Relaxed structures from a DFT study of gaseous Si(OEt)4; name: tetraethoxysilane (TEOS)

They can include metastable forms and fragments. An ion may have rearranged or come apart. Learned potentials proposed many of the starting structures.

The neutral form of Si(OEt)4 (8 C, 20 H, 4 O and 1 Si atoms, singlet), relaxed in ωB97X-D3(BJ):
33
pbc="F F F"
Si 0.001 0.004 -0.008
C -1.726 -2.855 0.321
C -2.15 -1.584 -0.399
O -1.034 -0.867 -0.918
H -1.092 -2.62 1.191
H -1.155 -3.511 -0.353
H -2.612 -3.406 0.677
H -2.724 -0.93 0.279
H -2.797 -1.827 -1.258
C 0.362 2.609 2.073
C -0.373 1.303 2.332
O -0.9 0.74 1.134
H 0.723 3.038 3.021
H 1.228 2.447 1.413
H -0.305 3.34 1.591
H 0.298 0.574 2.817
H -1.229 1.471 3.005
C 2.038 -2.587 -0.673
C 2.325 -1.364 0.185
O 1.142 -0.847 0.788
H 1.559 -3.377 -0.074
H 1.366 -2.332 -1.507
H 2.975 -2.987 -1.092
H 3.01 -1.624 1.008
H 2.806 -0.575 -0.417
C -0.668 2.825 -1.698
C 0.192 1.652 -2.14
O 0.798 0.988 -1.034
H -0.07 3.548 -1.122
H -1.09 3.342 -2.575
H -1.5 2.485 -1.063
H -0.41 0.93 -2.718
H 1.012 1.999 -2.788

The cation of Si(OEt)4 (8 C, 20 H, 4 O and 1 Si atoms, charge +1, doublet), relaxed in ωB97X-D3(BJ):
33
pbc="F F F"
Si 0.057 -0.036 -0.199
C -2.237 -2.088 0.856
C -1.802 -2.03 -0.596
O -1.155 -0.778 -0.91
H -2.918 -1.257 1.094
H -1.368 -2.058 1.534
H -2.772 -3.03 1.049
H -2.662 -2.098 -1.275
H -1.106 -2.847 -0.841
C 0.769 2.291 2.239
C -0.237 1.072 2.36
O -0.743 0.89 1.099
H 1.127 2.463 3.265
H 1.6 2.018 1.576
H 0.239 3.174 1.861
H 0.338 0.195 2.695
H -1.055 1.377 3.03
C 2.058 -2.436 -0.993
C 2.346 -1.465 0.134
O 1.129 -0.867 0.647
H 1.401 -3.251 -0.654
H 1.586 -1.928 -1.851
H 2.998 -2.882 -1.351
H 2.813 -1.97 0.991
H 3.012 -0.652 -0.195
C -1.001 2.767 -1.754
C 0.098 1.823 -2.201
O 0.694 1.138 -1.072
H -0.616 3.505 -1.035
H -1.396 3.312 -2.624
H -1.837 2.216 -1.295
H -0.284 1.067 -2.903
H 0.923 2.365 -2.683
